Relaxed point defects in Mn7Fe5Ge6 (Amm2)

Each is one defect in a periodic cell, named by the atoms that it adds and removes. Nearby atoms may have rearranged, and its site needn't be the most stable one. Unless it was free, the lattice is the bulk crystal's, which may come from another functional.

One interstitial H atom (Fe15Ge18HMn21, net moment 97.5 μB), relaxed in r2SCAN with the lattice free:
55
Lattice="-6.4309 -0.0021 6.5715 12.8623 -5.691 -3.2833 25.7278 0.0076 -6.5672" pbc="T T T"
Mn 30.537 -5.675 -7.32
Mn 33.802 -5.663 -7.338
Ge 28.955 -3.781 -6.562
Ge 32.17 -3.765 -6.627
Fe 22.517 -1.564 -5.66
Fe 25.753 -1.513 -5.735
Fe 28.98 -5.675 -5.064
Mn 32.17 -5.678 -5.063
Fe 22.511 -5.675 -5.04
Mn 25.744 -5.674 -5.022
Mn 20.941 -3.444 -4.583
Mn 24.109 -3.425 -4.57
Mn 27.37 -3.426 -4.572
Ge 14.506 -5.674 -3.265
Ge 17.618 -5.682 -3.27
Ge 20.963 -5.673 -3.258
Ge 24.064 -5.658 -3.261
Ge 27.437 -5.669 -3.28
Ge 16.084 -1.874 -3.284
Ge 19.312 -1.897 -3.346
Ge 22.506 -1.872 -3.277
Ge 25.746 -1.893 -3.312
H 11.279 -3.451 -2.561
Fe 12.826 -4.168 -2.465
Fe 19.288 -4.178 -2.472
Fe 25.754 -4.183 -2.473
Fe 9.715 -4.129 -2.391
Fe 16.072 -4.118 -2.377
Fe 22.512 -4.109 -2.37
Mn 17.682 -2.266 -1.314
Mn 8.08 -2.225 -1.278
Mn 14.505 -2.241 -1.278
Mn 20.937 -2.225 -1.279
Mn 24.099 -2.22 -1.296
Mn 11.243 -2.198 -1.249
Mn 14.473 -5.652 -0.76
Mn 20.951 -5.66 -0.753
Ge 9.664 -3.799 0.005
Ge 12.866 -3.77 -0.026
Ge 16.099 -3.808 0.006
Ge 19.309 -3.784 -0.046
Ge 17.659 -0.072 -0.007
Fe 6.434 -1.493 0.803
Fe 12.881 -1.467 0.804
Fe 3.204 -1.548 0.908
Fe 9.659 -1.547 0.906
Fe 9.631 -5.683 1.525
Mn 12.866 -5.684 1.545
Mn 8.077 -3.452 1.988
Mn 4.815 -3.428 1.993
Mn 11.238 -3.441 1.996
Mn -1.612 -0.023 2.531
Mn 4.827 -0.017 2.528
Ge 6.509 -1.858 3.225
Ge 3.172 -1.835 3.285
